Relaxed point defects in Cu2MgSiSe3S (Cm)

Each is one defect in a periodic cell, named by the atoms that it adds and removes. Nearby atoms may have rearranged, and its site needn't be the most stable one. Unless it was free, the lattice is the bulk crystal's, which may come from another functional.

N in place of one Se atom (Cu12Mg6NS6Se17Si6, charge +1), loosely relaxed in r2SCAN:
48
Lattice="3.9057 -7.9372 -5.3565 4.0168 -7.9372 5.3457 -7.9224 -7.9372 0.0108" pbc="T T T"
S -0.337 -11.917 -4.191
S 3.861 -7.942 -4.035
N 0.464 -15.257 -3.405
Mg 1.866 -11.751 -3.056
Mg -1.575 -15.745 -2.963
Si -2.007 -11.883 -2.809
Si 2.113 -7.95 -2.77
Se 1.426 -14.081 -1.833
Se -1.957 -17.929 -1.48
Se 1.954 -17.661 -1.399
Se 5.959 -13.75 -1.413
Se -2.066 -13.71 -1.42
Se -1.981 -10.068 -1.397
Se 2.024 -9.796 -1.399
Se 2.007 -6.136 -1.379
Se -5.99 -9.786 -1.332
Se -2.023 -5.799 -1.313
Cu -4.027 -10.517 -0.312
Cu 3.962 -17.957 -0.063
Cu 0.026 -9.891 -0.062
Cu 0 -6.108 -0.073
Cu 0.022 -21.969 -0.01
Cu -0.057 -17.748 -0.014
Cu -0.104 -13.986 -0.007
Cu -3.981 -13.733 0.046
Cu 4.019 -9.964 -0.037
Cu -0.08 -1.884 0.085
Cu 4.362 -13.72 0.307
Cu -3.927 -6.202 0.407
Se 0.161 -19.84 1.181
Se 4.234 -15.899 1.234
Se 0.194 -11.938 1.223
S -0.218 -7.995 1.163
Se 0.271 -4.025 1.176
S -0.156 -15.883 1.273
Se -3.706 -15.844 1.252
S 3.752 -11.851 1.255
S -4.047 -11.918 1.384
Si -1.943 -8.053 2.41
Mg 1.981 -15.834 2.541
Mg 5.886 -11.92 2.541
Mg 1.929 -7.952 2.481
Si -1.855 -15.9 2.619
Si -5.849 -11.879 2.601
Si 2.038 -11.934 2.602
Mg -1.931 -11.986 2.708
Se 2.037 -10.078 3.949
Se -1.781 -14.16 4.126

N in place of one Se atom (Cu24Mg12NS12Se35Si12, charge -1), relaxed in r2SCAN:
96
Lattice="-11.9392 0 -5.3348 0.1111 -7.9372 10.7021 0.1111 7.9372 10.7021" pbc="T T T"
Mg -10.014 0.04 -2.76
Se -9.902 -2.144 -1.349
Se -10.015 2.176 -1.31
Cu -7.917 -1.859 0.023
Cu -7.987 1.878 0
Se -11.652 0.058 1.172
S -8.084 0.009 1.311
Se -3.705 0.047 1.296
S -0.21 0.058 1.376
Mg -9.949 3.964 2.491
Mg -9.924 -3.965 2.562
Si -9.835 0.021 2.581
Mg -5.934 0.048 2.568
Si -1.901 0.29 2.795
N -1.919 1.697 3.719
Se -9.866 -6.116 3.998
Se -5.887 -2.13 3.994
Se -9.868 -1.813 3.985
Se -1.918 -1.71 4.009
Se -9.82 1.845 3.988
Se -5.771 2.178 4.025
Se -9.885 6.096 3.99
Cu -3.418 1.786 5.021
Cu -0.469 2.053 5.024
Cu -7.809 2.102 5.344
Cu -7.879 -5.837 5.374
Cu -7.882 -2.1 5.365
Cu 0.04 -2.088 5.38
Cu -3.895 -1.85 5.372
Cu -11.821 1.88 5.375
Cu -7.892 5.844 5.362
Se -3.657 3.867 6.502
Se -3.687 -3.964 6.569
S -0.12 -3.978 6.643
Se -7.626 0.004 6.571
S -4.048 0.067 6.584
S -0.152 3.851 6.551
Se -11.618 3.987 6.599
S -8.035 3.966 6.646
Se -11.688 -3.961 6.666
S -8.068 -3.97 6.656
Mg -1.926 -0.002 7.846
Mg -5.919 -3.956 7.904
Mg -9.859 -0.006 7.906
Si -5.753 0.028 7.915
Si -1.839 3.946 7.9
Mg -5.87 3.982 7.864
Si -9.8 -3.981 7.964
Si -1.845 -3.974 7.954
Si -9.758 3.976 7.955
Se -5.85 -6.102 9.345
Se -9.789 -2.139 9.349
Se -1.868 -2.131 9.319
Se -5.806 -1.801 9.325
Se -5.817 1.845 9.331
Se -9.789 2.144 9.341
Se -1.864 2.138 9.325
Se -1.857 5.771 9.313
Se -5.805 6.113 9.35
Se -1.878 -5.79 9.353
Cu -3.842 -2.121 10.739
Cu -7.803 -1.86 10.714
Cu 0.1 -1.89 10.735
Cu -7.807 1.872 10.72
Cu -3.844 2.114 10.729
Cu 0.105 -6.04 10.757
Cu -3.871 -5.831 10.754
Cu -3.814 5.899 10.762
Cu 0.079 6.131 10.783
Se -7.561 -3.963 11.919
Se -11.561 -0.02 11.93
Se -3.626 -0.004 11.925
Se -7.576 3.973 11.932
S -7.988 0.004 12.011
S -0.056 -0.003 11.992
S -3.998 3.99 12.014
S -3.948 -3.967 12.068
Si -5.71 -3.974 13.302
Si -1.781 -0.054 13.302
Si -9.721 -0.01 13.312
Mg -5.846 -0.002 13.259
Si -5.73 3.983 13.309
Mg -1.88 4.057 13.325
Mg -1.892 -4.398 13.546
Se -5.778 -2.139 14.699
Se -1.82 -1.902 14.664
Se -1.817 1.803 14.673
Se -5.778 2.148 14.691
Cu 0.15 -2.141 16.062
Cu -3.791 -1.903 16.093
Cu -3.795 1.865 16.07
Cu 0.156 2.089 16.059
Se -7.554 0.004 17.301
S -3.972 -0.011 17.351
Mg -1.839 0.003 18.62
Si -5.693 0.002 18.661
